Relaxed structures from a DFT study of W on Ru's site at the I1 stacking fault on (0001) in Ru (P63/mmc)

They can include metastable forms and reference structures, such as a clean host or a free molecule. Learned potentials proposed many of the starting structures, and made any amorphous part.

A guest at one site (Ru131W), relaxed in r2SCAN:
132
Lattice="8.1128 -4.6839 0 0 9.3679 0 -1.3521 0.7807 23.4827" pbc="T T T"
Ru 6.768 -3.907 2.106
Ru 2.711 -1.566 2.106
Ru 5.417 -1.566 2.104
Ru 1.359 0.776 2.11
Ru 4.064 0.777 2.106
Ru 6.769 0.776 2.106
Ru 0.007 3.118 2.106
Ru 2.712 3.119 2.106
Ru 5.415 3.119 2.105
Ru 1.359 5.461 2.105
Ru 4.064 5.46 2.106
Ru 0.008 7.802 2.106
Ru 4.063 -2.346 4.243
Ru 6.767 -2.345 4.245
Ru 0.007 -0.003 4.244
Ru 2.712 -0.004 4.243
Ru 5.416 -0.004 4.243
Ru 1.358 2.338 4.244
Ru 4.063 2.338 4.245
Ru 6.766 2.337 4.244
Ru 0.006 4.682 4.244
Ru 2.711 4.681 4.244
Ru 5.414 4.68 4.244
Ru 1.359 7.022 4.245
Ru 6.765 -3.903 6.37
Ru 5.416 -1.566 6.377
Ru 1.359 0.777 6.383
Ru 4.066 0.78 6.372
Ru 6.767 0.777 6.377
Ru 0.002 3.119 6.37
Ru 2.716 3.118 6.371
Ru 5.414 3.118 6.376
Ru 1.359 5.462 6.376
Ru 4.063 5.461 6.377
Ru 0.009 7.799 6.371
Ru 2.709 7.799 6.372
Ru 4.061 -2.343 8.482
Ru 6.767 -2.346 8.486
Ru 2.714 -0.006 8.481
Ru 5.412 -0.004 8.482
Ru 1.356 2.346 8.481
Ru 4.06 2.339 8.486
Ru 6.766 2.341 8.481
Ru 0.006 4.68 8.481
Ru 2.707 4.68 8.481
Ru 5.415 4.68 8.481
Ru 1.357 7.024 8.486
Ru -0.002 9.363 8.481
Ru 5.409 -1.561 10.656
W 1.352 0.781 10.656
Ru 4.073 0.781 10.656
Ru 6.761 0.78 10.656
Ru -0.008 3.138 10.657
Ru 2.713 3.138 10.656
Ru 5.409 3.123 10.656
Ru 1.352 5.465 10.656
Ru 4.057 5.465 10.656
Ru 6.744 5.464 10.657
Ru -0.009 7.791 10.656
Ru 2.712 7.792 10.656
Ru 5.405 -3.119 12.831
Ru 4.05 -0.777 12.826
Ru 6.756 -0.779 12.831
Ru -0.01 1.567 12.832
Ru 2.706 1.567 12.832
Ru 5.402 1.565 12.831
Ru 1.348 3.905 12.827
Ru 4.052 3.904 12.832
Ru 6.757 3.906 12.827
Ru -0.003 6.249 12.832
Ru 2.698 6.249 12.831
Ru 1.348 8.583 12.832
Ru 2.703 -1.558 14.942
Ru 5.401 -1.557 14.935
Ru 1.346 0.784 14.93
Ru 4.052 0.78 14.942
Ru 6.754 0.784 14.936
Ru -0.005 3.13 14.941
Ru 2.695 3.13 14.941
Ru 5.403 3.127 14.936
Ru 1.346 5.468 14.936
Ru 4.05 5.469 14.936
Ru 6.752 5.465 14.941
Ru -0.011 7.811 14.941
Ru 5.401 -3.119 17.07
Ru 1.346 -0.776 17.068
Ru 4.051 -0.777 17.068
Ru 6.754 -0.776 17.07
Ru -0.007 1.566 17.07
Ru 2.698 1.565 17.068
Ru 5.404 1.566 17.069
Ru 1.346 3.907 17.068
Ru 4.051 3.908 17.069
Ru 6.754 3.907 17.068
Ru -0.007 6.248 17.069
Ru 2.698 6.247 17.069
Ru 6.753 -3.9 19.207
Ru 2.698 -1.557 19.206
Ru 5.4 -1.557 19.209
Ru 1.345 0.785 19.203
Ru 4.049 0.784 19.206
Ru 6.753 0.785 19.207
Ru -0.007 3.128 19.207
Ru 2.697 3.128 19.207
Ru 5.402 3.127 19.208
Ru 1.345 5.469 19.208
Ru 4.048 5.469 19.207
Ru -0.008 7.811 19.207
Ru 5.407 -3.121 21.334
Ru 1.35 -0.778 21.334
Ru 4.054 -0.779 21.335
Ru 6.759 -0.78 21.334
Ru -0.002 1.562 21.332
Ru 2.701 1.562 21.334
Ru 5.406 1.562 21.336
Ru 1.35 3.904 21.334
Ru 4.054 3.904 21.334
Ru 6.759 3.904 21.334
Ru -0.002 6.247 21.334
Ru 2.702 6.247 21.336
Ru 2.706 -1.562 23.461
Ru 5.411 -1.563 23.461
Ru -1.349 0.78 23.461
Ru 1.354 0.78 23.464
Ru 4.058 0.779 23.461
Ru 0.002 3.12 23.461
Ru 2.706 3.121 23.461
Ru 5.411 3.122 23.461
Ru -1.35 5.463 23.46
Ru 1.354 5.463 23.461
Ru 4.059 5.464 23.46
Ru 0.002 7.806 23.461

A guest at one site (Ru131W), relaxed in r2SCAN:
132
Lattice="8.1128 -4.6839 0 0 9.3679 0 -1.3521 0.7807 23.4827" pbc="T T T"
Ru 6.769 -3.907 2.104
Ru 2.712 -1.566 2.103
Ru 5.415 -1.566 2.102
Ru 1.36 0.776 2.107
Ru 4.063 0.777 2.104
Ru 6.768 0.777 2.102
Ru 0.007 3.119 2.108
Ru 2.712 3.119 2.107
Ru 5.417 3.118 2.103
Ru 1.36 5.46 2.104
Ru 4.064 5.461 2.102
Ru 0.007 7.802 2.102
Ru 6.762 -2.352 4.236
Ru 4.063 -2.346 4.242
Ru 2.719 -0.004 4.237
Ru 5.414 -0.003 4.245
Ru 4.067 2.332 4.237
Ru 6.767 2.339 4.242
Ru 0.01 4.688 4.236
Ru 2.707 4.687 4.237
Ru 5.415 4.68 4.245
Ru 1.359 7.022 4.245
Ru -0.001 9.363 4.237
Ru 1.359 2.338 4.254
Ru 6.768 -3.906 6.378
Ru 2.71 -1.565 6.377
Ru 5.415 -1.565 6.376
Ru 1.359 0.769 6.374
Ru 4.062 0.777 6.377
Ru 6.767 0.777 6.376
Ru 0 3.122 6.373
Ru 2.717 3.123 6.374
Ru 5.415 3.12 6.377
Ru 1.358 5.459 6.378
Ru 4.063 5.461 6.376
Ru 0.007 7.803 6.376
Ru 6.756 -2.353 8.487
Ru 4.061 -2.344 8.488
Ru 2.721 -0.006 8.488
Ru 5.413 -0.002 8.484
W 1.356 2.34 8.493
Ru 4.07 2.331 8.488
Ru 6.765 2.339 8.488
Ru 0.007 4.693 8.487
Ru 2.706 4.693 8.488
Ru 5.413 4.681 8.484
Ru 1.357 7.023 8.484
Ru -0.007 9.362 8.488
Ru 6.764 -3.902 10.66
Ru 5.415 -1.553 10.658
Ru 1.35 0.76 10.672
Ru 4.054 0.782 10.661
Ru 6.756 0.771 10.658
Ru -0.013 3.13 10.67
Ru 2.721 3.135 10.672
Ru 5.402 3.129 10.658
Ru 1.353 5.461 10.66
Ru 4.059 5.455 10.657
Ru 0.009 7.809 10.657
Ru 2.695 7.809 10.658
Ru 5.405 -3.119 12.83
Ru 4.051 -0.778 12.83
Ru 6.754 -0.777 12.836
Ru -0.006 1.563 12.832
Ru 2.701 1.563 12.832
Ru 5.403 1.565 12.83
Ru 1.348 3.907 12.832
Ru 4.055 3.907 12.835
Ru 6.757 3.906 12.831
Ru -0.005 6.247 12.83
Ru 2.7 6.247 12.831
Ru 1.348 8.587 12.835
Ru 6.756 -3.899 14.935
Ru 5.401 -1.557 14.935
Ru 1.345 0.785 14.939
Ru 4.049 0.785 14.935
Ru 6.753 0.785 14.935
Ru -0.007 3.126 14.939
Ru 2.697 3.126 14.939
Ru 5.403 3.127 14.935
Ru 1.345 5.467 14.935
Ru 4.051 5.47 14.934
Ru -0.007 7.809 14.934
Ru 2.698 7.809 14.935
Ru 5.402 -3.119 17.067
Ru 1.346 -0.777 17.068
Ru 4.05 -0.777 17.068
Ru 6.754 -0.777 17.07
Ru -0.008 1.565 17.068
Ru 2.699 1.564 17.067
Ru 5.402 1.565 17.068
Ru 1.345 3.908 17.068
Ru 4.05 3.907 17.068
Ru 6.754 3.907 17.067
Ru -0.006 6.249 17.067
Ru 2.698 6.249 17.067
Ru 6.753 -3.899 19.206
Ru 2.697 -1.557 19.206
Ru 5.401 -1.557 19.205
Ru 1.345 0.785 19.205
Ru 4.048 0.785 19.206
Ru 6.753 0.785 19.205
Ru -0.007 3.127 19.203
Ru 2.697 3.127 19.205
Ru 5.401 3.127 19.206
Ru 1.345 5.469 19.206
Ru 4.05 5.469 19.205
Ru -0.007 7.81 19.205
Ru 5.407 -3.121 21.333
Ru 1.35 -0.779 21.333
Ru 4.054 -0.779 21.333
Ru 6.76 -0.78 21.333
Ru -0.002 1.564 21.332
Ru 2.702 1.563 21.332
Ru 5.406 1.562 21.333
Ru 1.349 3.904 21.332
Ru 4.054 3.904 21.333
Ru 6.759 3.905 21.333
Ru -0.002 6.246 21.333
Ru 2.702 6.246 21.333
Ru 2.706 -1.563 23.459
Ru 5.411 -1.563 23.46
Ru -1.35 0.781 23.46
Ru 1.355 0.78 23.46
Ru 4.058 0.78 23.459
Ru 0.002 3.121 23.465
Ru 2.706 3.121 23.46
Ru 5.411 3.122 23.459
Ru -1.349 5.464 23.46
Ru 1.353 5.463 23.46
Ru 4.059 5.464 23.458
Ru 0.002 7.805 23.458

A guest at one site (Ru131W), relaxed in r2SCAN:
132
Lattice="8.1128 -4.6839 0 0 9.3679 0 -1.3521 0.7807 23.4827" pbc="T T T"
Ru 6.764 -3.903 2.098
Ru 5.416 -1.566 2.104
Ru 1.36 0.776 2.117
Ru 4.068 0.782 2.098
Ru 6.769 0.776 2.103
Ru 0.001 3.12 2.098
Ru 2.719 3.12 2.097
Ru 5.417 3.119 2.103
Ru 1.359 5.46 2.103
Ru 4.064 5.46 2.103
Ru 0.01 7.796 2.097
Ru 2.709 7.796 2.098
Ru 4.063 -2.345 4.245
Ru 6.767 -2.345 4.243
Ru 2.719 -0.008 4.236
Ru 5.414 -0.005 4.245
Ru 1.36 2.347 4.236
Ru 4.063 2.338 4.244
Ru 6.767 2.34 4.244
Ru 0.008 4.68 4.245
Ru 2.709 4.68 4.244
Ru 5.416 4.679 4.245
Ru 1.359 7.022 4.244
Ru 0 9.359 4.236
Ru 6.758 -3.898 6.379
Ru 5.415 -1.565 6.378
W 1.359 0.777 6.392
Ru 4.073 0.786 6.379
Ru 6.767 0.777 6.382
Ru -0.006 3.122 6.379
Ru 2.723 3.122 6.379
Ru 5.415 3.119 6.379
Ru 1.359 5.46 6.379
Ru 4.063 5.461 6.382
Ru 0.01 7.791 6.379
Ru 2.708 7.79 6.379
Ru 4.062 -2.343 8.489
Ru 6.766 -2.345 8.49
Ru 2.718 -0.008 8.496
Ru 5.412 -0.004 8.489
Ru 4.061 2.339 8.489
Ru 6.764 2.341 8.489
Ru 1.357 2.351 8.495
Ru 0.006 4.681 8.488
Ru 2.707 4.681 8.489
Ru 5.414 4.68 8.488
Ru 1.357 7.024 8.489
Ru -0.005 9.359 8.495
Ru 1.35 0.782 10.635
Ru 6.756 -3.898 10.67
Ru 5.409 -1.562 10.658
Ru 4.064 0.786 10.672
Ru 6.76 0.782 10.662
Ru -0.007 3.124 10.67
Ru 2.712 3.127 10.67
Ru 5.408 3.121 10.657
Ru 1.353 5.466 10.657
Ru 4.055 5.465 10.662
Ru 0 7.798 10.67
Ru 2.703 7.797 10.672
Ru 5.404 -3.121 12.83
Ru 1.348 -0.774 12.831
Ru 4.052 -0.778 12.83
Ru 6.757 -0.778 12.83
Ru -0.001 1.562 12.831
Ru 2.696 1.562 12.831
Ru 5.403 1.564 12.829
Ru 1.348 3.906 12.83
Ru 4.052 3.906 12.829
Ru 6.757 3.906 12.83
Ru -0.005 6.248 12.829
Ru 2.699 6.248 12.829
Ru 6.754 -3.899 14.937
Ru 2.697 -1.557 14.937
Ru 5.401 -1.557 14.933
Ru 1.345 0.785 14.935
Ru 4.05 0.785 14.937
Ru 6.753 0.785 14.934
Ru -0.007 3.126 14.937
Ru 2.698 3.126 14.936
Ru 5.402 3.127 14.933
Ru 1.345 5.468 14.933
Ru 4.049 5.469 14.934
Ru -0.006 7.811 14.936
Ru 5.402 -3.119 17.067
Ru 1.345 -0.777 17.067
Ru 4.05 -0.777 17.066
Ru 6.754 -0.777 17.067
Ru -0.006 1.565 17.066
Ru 2.697 1.565 17.067
Ru 5.402 1.565 17.067
Ru 1.346 3.907 17.065
Ru 4.049 3.907 17.067
Ru 6.754 3.907 17.065
Ru -0.007 6.249 17.067
Ru 2.698 6.249 17.067
Ru 6.754 -3.898 19.205
Ru 2.696 -1.557 19.205
Ru 5.401 -1.557 19.203
Ru 1.344 0.785 19.203
Ru 4.049 0.785 19.205
Ru 6.753 0.785 19.204
Ru -0.007 3.126 19.205
Ru 2.697 3.127 19.205
Ru 5.401 3.127 19.203
Ru 1.344 5.469 19.203
Ru 4.049 5.469 19.204
Ru -0.008 7.811 19.205
Ru 5.407 -3.121 21.331
Ru 1.349 -0.78 21.332
Ru 4.054 -0.779 21.331
Ru 6.758 -0.78 21.331
Ru -0.002 1.562 21.336
Ru 2.702 1.564 21.332
Ru 5.406 1.562 21.331
Ru 1.35 3.904 21.332
Ru 4.054 3.905 21.331
Ru 6.76 3.905 21.332
Ru -0.002 6.247 21.331
Ru 2.702 6.247 21.331
Ru 2.707 -1.563 23.457
Ru 5.411 -1.563 23.459
Ru -1.35 0.78 23.461
Ru 1.354 0.78 23.46
Ru 4.06 0.779 23.457
Ru 0.002 3.121 23.461
Ru 2.706 3.121 23.459
Ru 5.41 3.121 23.456
Ru -1.351 5.464 23.456
Ru 1.355 5.464 23.456
Ru 4.057 5.463 23.456
Ru 0.003 7.806 23.459

A guest at one site (Ru131W), relaxed in r2SCAN:
132
Lattice="8.1128 -4.6839 0 0 9.3679 0 -1.3521 0.7807 23.4827" pbc="T T T"
Ru 6.757 -3.899 2.108
Ru 5.416 -1.566 2.108
W 1.36 0.776 2.108
Ru 4.075 0.785 2.108
Ru 6.768 0.776 2.108
Ru -0.006 3.123 2.108
Ru 2.725 3.123 2.108
Ru 5.416 3.119 2.107
Ru 1.359 5.46 2.107
Ru 4.064 5.46 2.108
Ru 0.01 7.789 2.108
Ru 2.71 7.788 2.108
Ru 6.766 -2.345 4.249
Ru 4.063 2.339 4.249
Ru 1.358 7.022 4.249
Ru 4.063 -2.345 4.251
Ru 2.718 -0.008 4.256
Ru 5.414 -0.005 4.251
Ru 1.359 2.346 4.256
Ru 6.766 2.34 4.251
Ru 0.008 4.68 4.251
Ru 2.709 4.68 4.251
Ru 5.416 4.679 4.251
Ru 0 9.36 4.256
Ru 6.764 -3.902 6.389
Ru 5.415 -1.565 6.383
Ru 1.359 0.777 6.374
Ru 4.067 0.782 6.39
Ru 6.768 0.777 6.386
Ru 0 3.119 6.389
Ru 2.717 3.119 6.389
Ru 5.415 3.12 6.383
Ru 1.358 5.46 6.383
Ru 4.064 5.46 6.386
Ru 0.01 7.798 6.389
Ru 2.708 7.797 6.39
Ru 4.062 -2.345 8.491
Ru 6.766 -2.345 8.49
Ru 0.004 -0.002 8.488
Ru 2.709 -0.003 8.488
Ru 5.414 -0.003 8.491
Ru 1.356 2.34 8.488
Ru 4.061 2.339 8.49
Ru 6.765 2.339 8.491
Ru 0.005 4.682 8.491
Ru 2.709 4.682 8.491
Ru 5.413 4.681 8.491
Ru 1.357 7.024 8.49
Ru 6.76 -3.903 10.66
Ru 2.704 -1.562 10.66
Ru 5.408 -1.561 10.66
Ru 1.353 0.78 10.652
Ru 4.057 0.781 10.66
Ru 6.761 0.781 10.658
Ru 0 3.123 10.66
Ru 2.705 3.123 10.659
Ru 5.409 3.123 10.659
Ru 1.352 5.464 10.659
Ru 4.057 5.464 10.658
Ru 0 7.806 10.659
Ru 5.404 -3.12 12.828
Ru 1.347 -0.777 12.827
Ru 4.052 -0.778 12.827
Ru 6.757 -0.778 12.828
Ru -0.004 1.564 12.826
Ru 2.699 1.564 12.827
Ru 5.404 1.564 12.828
Ru 1.348 3.906 12.828
Ru 4.051 3.905 12.828
Ru 6.756 3.905 12.828
Ru -0.004 6.249 12.828
Ru 2.7 6.248 12.828
Ru 6.755 -3.898 14.933
Ru 2.697 -1.557 14.932
Ru 5.402 -1.558 14.932
Ru 1.345 0.785 14.933
Ru 4.049 0.784 14.932
Ru 6.754 0.784 14.932
Ru -0.007 3.125 14.933
Ru 2.697 3.126 14.932
Ru 5.402 3.127 14.932
Ru 1.345 5.468 14.932
Ru 4.05 5.469 14.932
Ru -0.006 7.811 14.932
Ru 5.402 -3.118 17.064
Ru 4.05 -0.777 17.062
Ru 6.753 -0.778 17.064
Ru -0.006 1.565 17.068
Ru 2.698 1.566 17.064
Ru 5.402 1.565 17.063
Ru 1.346 3.907 17.064
Ru 4.05 3.907 17.062
Ru 6.755 3.907 17.064
Ru -0.007 6.249 17.062
Ru 2.698 6.249 17.063
Ru 1.345 8.59 17.064
Ru 6.753 -3.899 19.203
Ru 2.697 -1.558 19.2
Ru 5.401 -1.557 19.202
Ru 1.345 0.785 19.203
Ru 4.05 0.785 19.2
Ru 6.753 0.786 19.2
Ru -0.008 3.127 19.203
Ru 2.697 3.127 19.201
Ru 5.401 3.126 19.2
Ru 1.345 5.47 19.2
Ru 4.048 5.469 19.2
Ru -0.007 7.811 19.201
Ru 5.403 -3.116 21.324
Ru 4.054 -0.779 21.331
Ru 6.752 -0.779 21.324
Ru -0.003 1.563 21.34
Ru 2.706 1.569 21.324
Ru 5.406 1.563 21.329
Ru 1.357 3.905 21.324
Ru 4.055 3.905 21.33
Ru 6.762 3.898 21.324
Ru -0.002 6.246 21.33
Ru 2.702 6.247 21.329
Ru 1.347 8.582 21.324
Ru 2.707 -1.561 23.458
Ru 5.41 -1.562 23.46
Ru 1.361 0.776 23.454
Ru 4.058 0.778 23.458
Ru 0.002 3.13 23.454
Ru 2.707 3.122 23.459
Ru 5.41 3.123 23.458
Ru -1.349 5.464 23.458
Ru 1.352 5.463 23.458
Ru 4.059 5.462 23.458
Ru 6.756 5.459 23.454
Ru 0.002 7.805 23.459

A guest at one site (Ru131W), relaxed in r2SCAN:
132
Lattice="8.1128 -4.6839 0 0 9.3679 0 -1.3521 0.7807 23.4827" pbc="T T T"
Ru 6.76 -3.903 2.118
Ru 2.713 -1.566 2.111
Ru 5.415 -1.567 2.111
Ru 1.368 0.781 2.118
Ru 4.063 0.778 2.111
Ru 6.77 0.776 2.112
Ru 0.008 3.119 2.111
Ru 2.713 3.117 2.112
Ru 5.415 3.118 2.111
Ru 1.358 5.46 2.111
Ru 4.065 5.462 2.111
Ru 0.007 7.793 2.118
Ru 0.007 -0.004 4.239
Ru 4.063 -2.346 4.25
Ru 6.77 -2.339 4.257
Ru 2.715 -0.009 4.257
Ru 5.415 -0.004 4.252
Ru 1.356 2.344 4.257
Ru 4.063 2.338 4.251
Ru 6.76 2.338 4.257
Ru 0.007 4.68 4.251
Ru 2.71 4.68 4.252
Ru 5.411 4.674 4.257
Ru 1.365 7.021 4.257
Ru 6.768 -3.907 6.382
Ru 2.711 -1.565 6.384
Ru 5.414 -1.564 6.384
Ru 1.359 0.776 6.381
Ru 4.064 0.777 6.384
Ru 6.767 0.776 6.384
Ru 0.007 3.118 6.384
Ru 2.711 3.12 6.384
Ru 5.416 3.119 6.384
Ru 1.359 5.46 6.384
Ru 4.062 5.461 6.384
Ru 0.007 7.803 6.381
Ru 4.061 -2.345 8.489
Ru 6.766 -2.344 8.489
Ru 0.004 -0.002 8.485
Ru 2.709 -0.003 8.488
Ru 5.413 -0.003 8.489
Ru 1.356 2.34 8.488
Ru 4.061 2.339 8.489
Ru 6.764 2.34 8.488
Ru 0.005 4.681 8.489
Ru 2.709 4.681 8.489
Ru 5.413 4.68 8.489
Ru 1.357 7.023 8.488
Ru 6.763 -3.904 10.656
Ru 2.703 -1.561 10.658
Ru 5.408 -1.56 10.657
Ru 1.352 0.78 10.657
Ru 4.057 0.781 10.658
Ru 6.76 0.78 10.657
Ru 0 3.123 10.657
Ru 2.704 3.123 10.657
Ru 5.408 3.122 10.657
Ru 1.352 5.464 10.658
Ru 4.055 5.464 10.657
Ru 0 7.807 10.657
Ru 5.405 -3.121 12.826
Ru 1.347 -0.778 12.825
Ru 4.052 -0.778 12.826
Ru 6.756 -0.778 12.826
Ru -0.005 1.564 12.825
Ru 2.699 1.563 12.825
Ru 5.404 1.564 12.826
Ru 1.347 3.905 12.826
Ru 4.052 3.906 12.826
Ru 6.756 3.907 12.825
Ru -0.004 6.249 12.825
Ru 2.7 6.248 12.826
Ru 6.754 -3.9 14.935
Ru 2.697 -1.557 14.93
Ru 5.402 -1.558 14.931
Ru 1.345 0.784 14.931
Ru 4.05 0.785 14.931
Ru 6.754 0.784 14.93
Ru -0.008 3.126 14.932
Ru 2.698 3.126 14.93
Ru 5.402 3.127 14.932
Ru 1.345 5.468 14.931
Ru 4.05 5.468 14.931
Ru -0.007 7.811 14.931
Ru 5.402 -3.119 17.065
Ru 1.345 -0.777 17.062
Ru 4.05 -0.776 17.061
Ru 6.754 -0.778 17.062
Ru -0.006 1.565 17.064
Ru 2.699 1.565 17.061
Ru 5.402 1.564 17.06
Ru 1.346 3.908 17.06
Ru 4.051 3.907 17.062
Ru 6.755 3.907 17.064
Ru -0.006 6.248 17.061
Ru 2.697 6.249 17.061
Ru 6.753 -3.899 19.213
Ru 2.697 -1.557 19.202
Ru 5.403 -1.55 19.195
Ru 1.349 0.779 19.195
Ru 4.049 0.785 19.199
Ru 6.753 0.785 19.202
Ru -0.01 3.133 19.195
Ru 2.697 3.127 19.202
Ru 5.394 3.125 19.195
Ru 1.344 5.469 19.199
Ru 4.044 5.464 19.195
Ru 0 7.81 19.195
Ru 5.4 -3.117 21.325
Ru 1.351 -0.78 21.331
Ru 4.054 -0.781 21.33
Ru 6.759 -0.779 21.332
Ru 0.005 1.567 21.324
Ru 2.701 1.564 21.331
Ru 5.408 1.563 21.33
Ru 1.351 3.903 21.33
Ru 4.054 3.904 21.332
Ru 6.758 3.896 21.324
Ru -0.004 6.247 21.331
Ru 2.703 6.247 21.33
Ru 2.707 -1.563 23.461
Ru 5.413 -1.549 23.462
W -1.351 0.78 23.465
Ru 1.364 0.77 23.462
Ru 4.059 0.779 23.462
Ru -0.001 3.134 23.462
Ru 2.706 3.121 23.461
Ru 5.398 3.118 23.462
Ru -1.35 5.464 23.461
Ru 1.354 5.463 23.462
Ru 4.048 5.455 23.462
Ru 0.015 7.802 23.462
